Relaxed structures from a DFT study of an ordered monolayer of the carboxylic acid C13H26O2 (R-COOH → RCOO* + H*, R = dodecyl, H* on a surface anion) on bare monoclinic HfO2(-111)

They can include metastable forms, forms that only their symmetry keeps from distorting, and reference structures, such as a clean host or a free molecule. Many lattices were held, and may come from another functional. Learned potentials proposed many of the starting structures, and made any amorphous part.

A slab (26 C, 52 H, 12 Hf and 28 O atoms), relaxed in rev-vdW-DF2 with the first 12 atoms held:
118
Lattice="6.2653 3.6776 0 -5.6051 3.6776 0 0 0 48" pbc="T T F"
O -3.946 3.174 1
O 4.985 4.093 1.448
O -1.22 4.177 1.553
Hf -2.428 2.306 1.904
O 2.559 4.306 1.949
O 1.771 1.988 2.135
Hf 3.791 2.556 2.16
Hf 0.645 3.773 2.445
Hf -5.026 3.994 2.425
O 0.221 5.776 2.943
O -0.571 2.208 3.154
O -3.358 3.061 3.492
O 3.737 2.907 4.126
O 1.034 3.854 4.503
O 0.228 0.268 4.739
Hf -0.121 5.71 5.055
O -1.39 4.098 5.203
Hf -0.282 2.261 5.289
Hf -3.333 3.499 5.479
O -2.213 1.678 5.573
Hf 2.786 3.778 5.749
O 1.781 1.828 6.01
O 1.642 5.603 6.273
O 4.461 2.851 6.629
O -0.235 2.696 7.332
O -2.981 3.625 7.662
O 2.419 3.665 7.862
Hf 1.455 1.719 8.119
O 0.187 0.136 8.259
Hf 1.971 5.674 8.419
Hf 4.509 3.294 8.647
O 0.017 5.077 8.695
Hf -1.253 3.472 8.961
O -2.285 1.587 9.075
O -2.434 5.365 9.435
O 0.485 2.506 9.783
H -2.656 5.342 10.492
O 1.759 6.169 10.493
H 0.483 2.28 10.73
O 5.23 3.225 10.714
O -1.423 3.456 11.179
C 0.722 6.473 11.189
O -2.873 5.045 11.855
C -2.081 4.077 12.089
H 1.139 4.145 12.544
H 2.629 5.074 12.587
C 0.838 6.283 12.677
C 1.62 5.014 13.03
H -4.913 3.499 13.08
H -0.178 6.278 13.105
H -1.528 1.547 13.349
H -0.055 2.514 13.421
C -1.884 3.677 13.541
C -1.07 2.42 13.848
H -2.891 3.603 13.99
H -1.428 4.556 14.037
H 2.049 2.651 14.411
H 3.522 3.609 14.477
C 1.711 4.784 14.534
C 2.503 3.532 14.902
H 0.692 4.714 14.964
H 2.171 5.667 15.017
H 5.623 3.725 15.332
H 0.839 1.007 15.369
C -0.978 2.189 15.363
C -0.186 0.947 15.784
H -2 2.119 15.782
H -0.527 3.081 15.838
H -2.694 4.849 16.35
C 2.59 3.311 16.41
H -1.208 5.8 16.382
C 3.377 2.064 16.808
H 1.567 3.247 16.83
H 3.048 4.2 16.886
C -0.108 0.765 17.304
H -3.911 3.24 17.322
H 0.864 5.976 17.291
H 5.131 4.394 17.717
C 1.33 6.874 17.739
H 0.352 1.662 17.759
H -1.825 3.405 18.27
H -0.334 4.346 18.302
C -2.135 5.546 18.32
H 2.449 1.819 18.745
C -1.356 4.297 18.727
H 3.938 2.761 18.778
H 1.721 4.553 19.235
H 3.212 5.492 19.268
C 1.413 6.697 19.258
H -4.385 3.915 19.708
C 2.188 5.449 19.687
H 0.389 6.654 19.677
H -0.961 1.966 20.201
H 0.531 2.904 20.232
C -1.267 4.108 20.24
C -0.491 2.859 20.655
H -2.289 4.061 20.662
H -0.799 5.001 20.695
H 2.573 3.119 21.182
H 4.067 4.052 21.206
C 2.272 5.264 21.205
C 3.045 4.013 21.631
H 1.249 5.22 21.625
H -3.524 2.479 21.66
H -0.104 0.512 22.154
H 1.401 1.447 22.184
C -0.402 2.672 22.17
C 0.369 1.415 22.569
H -1.424 2.632 22.591
H 0.071 3.562 22.621
C 3.136 3.831 23.148
H -2.174 5.343 23.169
H -0.664 6.277 23.187
C 3.906 2.577 23.565
H 2.115 3.793 23.571
H 3.613 4.723 23.594
H 0.423 1.294 23.663
H 3.954 2.479 24.661

A slab (26 C, 52 H, 12 Hf and 28 O atoms), relaxed in rev-vdW-DF2 with the first 12 atoms held:
118
Lattice="6.2653 3.6776 0 -5.6051 3.6776 0 0 0 48" pbc="T T F"
O -3.946 3.174 1
O 4.985 4.093 1.448
O -1.22 4.177 1.553
Hf -2.428 2.306 1.904
O 2.559 4.306 1.949
O 1.771 1.988 2.135
Hf 3.791 2.556 2.16
Hf 0.645 3.773 2.445
Hf -5.026 3.994 2.425
O 0.221 5.776 2.943
O -0.571 2.208 3.154
O -3.358 3.061 3.492
O 3.725 2.888 4.124
O 1.03 3.834 4.507
O 0.24 0.28 4.736
Hf -0.121 5.706 5.043
O -1.384 4.098 5.248
Hf -0.28 2.252 5.305
O -2.222 1.678 5.538
Hf -3.339 3.493 5.485
Hf 2.783 3.786 5.743
O 1.797 1.817 6.078
O 1.622 5.607 6.258
O 4.496 2.902 6.599
O -0.276 2.623 7.354
O -3 3.481 7.679
O 2.467 3.739 7.845
Hf 1.457 1.716 8.187
O 0.21 0.128 8.384
Hf 1.934 5.676 8.444
Hf 4.491 3.181 8.62
O 0.015 5.075 8.571
Hf -1.266 3.567 8.925
O -2.377 5.378 9.233
O 3.951 5.187 9.327
O 0.496 2.631 9.795
H -2.264 1.611 10.309
O 1.697 5.941 10.552
O 5.244 3.171 10.712
H 0.606 2.753 10.763
O -1.821 3.395 10.933
C 0.74 6.475 11.234
C -1.396 3.996 12.026
H 3.553 2.3 12.092
H -3.36 4.815 12.209
O -0.275 3.758 12.507
C -2.348 5.032 12.586
C 0.939 6.632 12.721
H -0.064 1.412 12.889
H -4.243 2.985 12.922
H 4.746 4.111 12.999
H 0.576 5.682 13.161
C -0.462 0.475 13.316
H 2.885 3.669 14.022
H 1.426 2.698 14.093
C -2.346 5.219 14.1
C 2.448 2.773 14.504
H -1.306 5.306 14.462
H -2.76 4.318 14.588
C -0.403 0.553 14.843
H -0.717 2.687 14.925
H -2.201 1.74 14.977
H 0.65 0.596 15.182
H 5.441 3.307 15.284
C -1.163 1.776 15.365
H 2.05 5.135 15.92
C 2.375 2.995 16.012
H 0.567 4.182 15.963
H 3.398 3.063 16.43
C 1.585 4.248 16.393
H 1.915 2.111 16.494
C -1.207 1.91 16.887
H -3.005 3.112 16.927
H -1.514 4.051 16.901
H -0.175 1.95 17.287
C -1.979 3.151 17.344
H 4.601 4.683 17.331
H 1.177 6.61 17.827
C 1.487 4.468 17.902
H -0.313 5.668 17.858
H 2.506 4.524 18.331
C 0.705 5.722 18.29
H 1.017 3.582 18.371
H -2.364 5.464 18.836
C -2.062 3.321 18.861
H -3.858 4.529 18.854
H -2.533 2.426 19.308
H -1.04 3.362 19.283
C -2.838 4.57 19.284
H -0.35 0.715 19.744
H 4.418 3.465 19.757
C 0.602 5.928 19.802
C 5.433 3.507 20.198
H 1.621 5.974 20.233
H 0.126 5.041 20.261
H 0.882 2.308 20.762
H 2.385 3.229 20.751
C -2.939 4.76 20.799
C 1.898 2.343 21.201
H -1.921 4.799 21.232
H -3.422 3.874 21.252
H -1.216 2.175 21.63
H 3.544 4.942 21.632
C 5.318 3.711 21.709
C -1.714 1.302 22.088
H 0.066 0.07 22.153
H -0.779 6.509 22.165
C 1.788 2.539 22.714
H -0.002 3.791 22.71
H 1.519 4.707 22.702
H 2.804 2.565 23.149
C 1.028 3.807 23.105
H 1.296 1.656 23.16
C -1.842 1.517 23.596
H -2.396 2.442 23.826
H -0.852 1.593 24.073
H 3.889 4.358 24.075
H 0.962 3.922 24.198

A slab (26 C, 52 H, 12 Hf and 28 O atoms), relaxed in rev-vdW-DF2 with the first 12 atoms held:
118
Lattice="6.2653 3.6776 0 -5.6051 3.6776 0 0 0 48" pbc="T T F"
O -3.946 3.174 1
O 4.985 4.093 1.448
O -1.22 4.177 1.553
Hf -2.428 2.306 1.904
O 2.559 4.306 1.949
O 1.771 1.988 2.135
Hf 3.791 2.556 2.16
Hf 0.645 3.773 2.445
Hf -5.026 3.994 2.425
O 0.221 5.776 2.943
O -0.571 2.208 3.154
O -3.358 3.061 3.492
O 3.733 2.912 4.121
O 1.035 3.845 4.505
O 0.239 0.278 4.743
Hf -0.117 5.707 5.041
O -1.392 4.098 5.203
Hf -0.28 2.262 5.303
Hf -3.334 3.495 5.487
O -2.215 1.676 5.559
Hf 2.782 3.791 5.744
O 1.801 1.831 6.054
O 1.621 5.604 6.273
O 4.465 2.85 6.599
O -0.263 2.707 7.335
O -2.97 3.489 7.681
O 2.491 3.777 7.879
Hf 1.474 1.718 8.155
O 0.179 0.152 8.254
Hf 1.94 5.74 8.456
Hf 4.47 3.197 8.607
O 0.051 5.11 8.672
Hf -1.206 3.573 8.978
O -2.368 5.357 9.241
O -2.337 1.615 9.411
O 0.493 2.519 9.732
H -2.32 1.548 10.393
H 0.834 2.933 10.609
O 5.18 3.296 10.61
O 1.72 6.287 10.598
O -1.349 3.644 11.208
C 0.67 6.716 11.201
O 0.805 3.617 11.926
C -0.443 3.634 12.136
H 4.466 4.492 12.744
C 0.647 6.947 12.698
H 4.151 2.77 12.78
H 0.667 0.437 12.914
C 4.822 3.545 13.192
H 1.097 6.06 13.18
H -2.887 2.929 13.534
H -2.717 4.685 13.54
C -0.843 3.608 13.597
H -0.444 2.653 13.994
C -2.304 3.756 13.975
H -0.232 4.382 14.096
H 2.55 2.994 14.616
H 2.774 4.737 14.621
C 4.625 3.615 14.705
H -1.043 0.761 15.138
C 3.149 3.802 15.079
H -0.599 6.367 15.18
C -2.45 3.767 15.498
H 1.291 1.176 15.572
H -4.5 3.098 15.582
H -2.023 2.831 15.909
H -1.831 4.583 15.916
C -3.884 3.921 15.988
H 0.83 3.174 16.515
H 1.025 4.928 16.524
C 2.895 3.833 16.586
H 3.286 2.902 17.042
C 1.421 3.993 16.967
H 3.479 4.654 17.043
C -4.007 3.941 17.512
H -0.266 1.354 17.581
H 0.203 6.957 17.576
H -3.578 3.007 17.924
H -3.386 4.761 17.922
C 0.158 0.419 17.996
H -0.876 3.363 18.444
C 1.192 4.013 18.48
H -0.674 5.115 18.464
H 1.59 3.078 18.919
C -0.272 4.176 18.891
H 1.789 4.829 18.929
C 0.011 0.431 19.516
H 4.214 3.457 19.539
H -1.85 1.53 19.561
H 0.626 1.245 19.941
H 1.088 6.848 19.932
C 4.827 4.268 19.976
H -2.536 3.537 20.405
C -0.469 4.183 20.408
H -2.331 5.288 20.427
H -0.066 3.243 20.831
C -1.924 4.347 20.846
H 0.14 4.994 20.851
H 2.591 3.623 21.498
C 4.656 4.269 21.495
H 2.796 5.373 21.525
H -0.997 1.401 21.936
H 5.063 3.327 21.91
C 3.202 4.431 21.941
H 1.624 1.78 22.419
H -4.184 3.697 22.401
C -2.104 4.35 22.365
H -1.695 3.41 22.779
C -3.559 4.512 22.797
H -1.492 5.159 22.802
H 0.938 3.773 23.496
C 3.02 4.43 23.46
H 1.139 5.538 23.519
H 3.427 3.489 23.874
H -3.664 4.514 23.894
C 1.562 4.59 23.891
H 3.629 5.242 23.9
H 1.46 4.588 24.988

A slab (13 C, 26 H, 12 Hf and 26 O atoms), relaxed in rev-vdW-DF2 with the first 12 atoms held:
77
Lattice="6.2653 3.6776 0 -5.6051 3.6776 0 0 0 48" pbc="T T F"
O -3.946 3.174 1
O 4.985 4.093 1.448
O -1.22 4.177 1.553
Hf -2.428 2.306 1.904
O 2.559 4.306 1.949
O 1.771 1.988 2.135
Hf 3.791 2.556 2.16
Hf 0.645 3.773 2.445
Hf -5.026 3.994 2.425
O 0.221 5.776 2.943
O -0.571 2.208 3.154
O -3.358 3.061 3.492
O 3.732 2.9 4.126
O 1.035 3.855 4.503
O 0.229 0.273 4.739
Hf -0.109 5.703 5.03
O -1.388 4.1 5.209
Hf -0.286 2.261 5.314
Hf -3.339 3.505 5.489
O -2.218 1.674 5.578
Hf 2.76 3.787 5.745
O 1.782 1.821 6.045
O 1.626 5.615 6.287
O 4.483 2.862 6.598
O -0.218 2.736 7.339
O -2.993 3.582 7.652
O 2.403 3.682 7.83
Hf 1.486 1.727 8.195
O 0.223 0.13 8.447
Hf 4.503 3.222 8.541
Hf 2.037 5.674 8.461
Hf -1.265 3.533 8.94
O 0.1 5.111 8.859
O -2.202 1.506 9.004
O -2.344 5.393 9.284
O 0.468 2.583 9.852
O 2.233 6.281 10.533
H 0.349 2.1 10.688
O -1.925 3.212 11.041
C -3.014 2.615 11.316
H 3.603 3.669 11.421
H 5.034 4.399 12.19
C 3.965 4.157 12.347
H -0.969 5.181 12.391
C 3.179 5.465 12.572
H 2.126 5.235 12.794
H -2.646 2.34 13.418
H -0.205 2.952 13.394
C -0.85 5.652 13.384
H 0.195 6.011 13.437
H 2.767 2.816 13.536
C 3.814 3.172 13.503
H 0.465 0.681 14.421
C -0.134 3.415 14.4
H -2.134 4.243 14.395
H 3.996 3.692 14.463
H 0.907 3.777 14.497
C -1.09 4.605 14.471
C 0.539 1.161 15.418
H -1.449 2.009 15.391
H 1.585 1.509 15.512
C -0.403 2.362 15.475
H -1.009 5.079 15.469
H 1.816 5.802 15.479
H 5.474 3.447 16.405
H -0.327 2.834 16.474
H 2.448 3.537 16.519
C -5.353 3.802 16.505
C 1.857 6.278 16.479
H -3.366 2.95 16.608
H 0.491 4.894 17.42
H 0.313 0.614 17.496
C 2.477 4.028 17.506
C 1.537 5.232 17.547
H 3.52 4.334 17.692
H 2.209 3.273 18.263
H 1.583 5.706 18.545

A slab (13 C, 26 H, 12 Hf and 26 O atoms), relaxed in rev-vdW-DF2 with the first 12 atoms held:
77
Lattice="6.2653 3.6776 0 -5.6051 3.6776 0 0 0 48" pbc="T T F"
O -3.946 3.174 1
O 4.985 4.093 1.448
O -1.22 4.177 1.553
Hf -2.428 2.306 1.904
O 2.559 4.306 1.949
O 1.771 1.988 2.135
Hf 3.791 2.556 2.16
Hf 0.645 3.773 2.445
Hf -5.026 3.994 2.425
O 0.221 5.776 2.943
O -0.571 2.208 3.154
O -3.358 3.061 3.492
O 3.735 2.908 4.124
O 1.034 3.856 4.502
O 0.229 0.276 4.74
Hf -0.11 5.707 5.03
O -1.389 4.1 5.193
Hf -0.287 2.265 5.315
Hf -3.337 3.51 5.488
O -2.214 1.676 5.586
Hf 2.763 3.789 5.739
O 1.78 1.83 6.04
O 1.629 5.616 6.278
O 4.466 2.841 6.601
O -0.221 2.762 7.35
O -2.966 3.585 7.644
O 2.409 3.705 7.827
Hf 1.486 1.736 8.174
O 0.208 0.145 8.3
Hf 2.046 5.694 8.441
Hf 4.509 3.246 8.542
O 0.123 5.138 8.948
Hf -1.261 3.537 8.966
O -2.206 1.515 9.056
O -2.35 5.414 9.257
O 0.441 2.514 9.862
O -4.04 2.887 10.397
H 0.876 2.892 10.646
O -1.982 3.486 11.082
C -3.239 3.389 11.261
H -0.215 0.383 11.564
H 1.944 1.368 12.496
C -5.402 3.713 12.525
C -3.893 3.962 12.503
H 3.801 4.267 12.627
H 0.683 6.3 12.559
H -3.382 3.563 13.397
H -0.487 1.81 13.563
C 4.221 3.976 13.612
C -0.57 0.71 13.655
H 4.158 2.87 13.653
H 1.491 4.295 13.654
H -0.137 0.442 14.638
H -2.877 1.993 14.671
C 1.904 4.09 14.663
H -0.876 4.39 14.7
C 3.356 4.566 14.723
H 1.877 2.989 14.784
H 1.003 5.836 15.566
C -0.435 4.224 15.703
H 3.786 4.303 15.709
C 1.005 4.74 15.715
H -3.206 4.498 15.782
H -0.433 3.128 15.857
H -1.319 5.98 16.605
H 1.442 4.574 16.72
C -2.756 4.373 16.787
C -1.315 4.884 16.765
H 0.047 0.995 16.878
H -2.757 3.284 16.988
H 1.968 2.489 17.605
C 1.973 1.404 17.821
H -0.859 4.726 17.763
C 0.537 0.88 17.859
H -5.094 3.486 18.117
H -0.073 1.42 18.601
H -3.171 4.973 18.82

A slab (13 C, 26 H, 12 Hf and 26 O atoms), relaxed in rev-vdW-DF2 with the first 12 atoms held:
77
Lattice="6.2653 3.6776 0 -5.6051 3.6776 0 0 0 48" pbc="T T F"
O -3.946 3.174 1
O 4.985 4.093 1.448
O -1.22 4.177 1.553
Hf -2.428 2.306 1.904
O 2.559 4.306 1.949
O 1.771 1.988 2.135
Hf 3.791 2.556 2.16
Hf 0.645 3.773 2.445
Hf -5.026 3.994 2.425
O 0.221 5.776 2.943
O -0.571 2.208 3.154
O -3.358 3.061 3.492
O 3.732 2.901 4.126
O 1.034 3.855 4.503
O 0.229 0.273 4.74
Hf -0.11 5.703 5.03
O -1.388 4.1 5.207
Hf -0.286 2.261 5.312
Hf -3.339 3.505 5.488
O -2.218 1.674 5.578
Hf 2.76 3.788 5.744
O 1.783 1.821 6.045
O 1.626 5.616 6.287
O 4.481 2.861 6.599
O -0.218 2.738 7.338
O -2.989 3.577 7.654
O 2.403 3.687 7.828
Hf 1.484 1.728 8.191
O 0.221 0.132 8.43
Hf 4.501 3.226 8.542
Hf 2.041 5.676 8.464
Hf -1.263 3.539 8.938
O 0.106 5.116 8.875
O -2.208 1.502 9.034
O -2.345 5.398 9.272
O 0.461 2.574 9.855
O -4.052 2.664 10.529
H 0.318 2.067 10.673
O -1.942 3.293 11.018
C -3.081 2.831 11.347
H 0.001 6.174 12.168
H 1.674 4.455 12.433
C -3.284 2.467 12.796
H -2.358 1.951 13.111
C 1.752 5.306 13.133
H 3.135 2.202 13.192
C 0.413 6.054 13.186
H -3.294 3.414 13.364
H 0.571 7.075 13.589
H -0.684 4.271 13.722
H 1.932 4.866 14.13
C -0.582 5.312 14.082
H 0.895 1.972 14.234
C 3.638 2.268 14.177
H 3.738 3.349 14.397
H -2.802 4.189 15.132
H -0.15 5.243 15.101
H -1.426 1.851 15.271
C 1.316 2.076 15.256
C -2.835 5.288 15.254
H 1.274 3.156 15.485
H 0.403 0.245 15.97
C 0.427 1.319 16.243
H 2.515 5.35 16.225
H -2.387 5.479 16.249
C -0.998 1.867 16.293
H -0.966 2.933 16.589
H 4.304 3.717 16.938
C 4.337 4.783 17.236
H 0.874 1.364 17.255
C 2.917 5.351 17.257
H -3.308 2.736 17.561
H 1.896 3.529 17.887
H 0.949 5.012 18.148
C 1.966 4.59 18.178
H -1.51 1.124 18.261
H 2.313 4.624 19.223
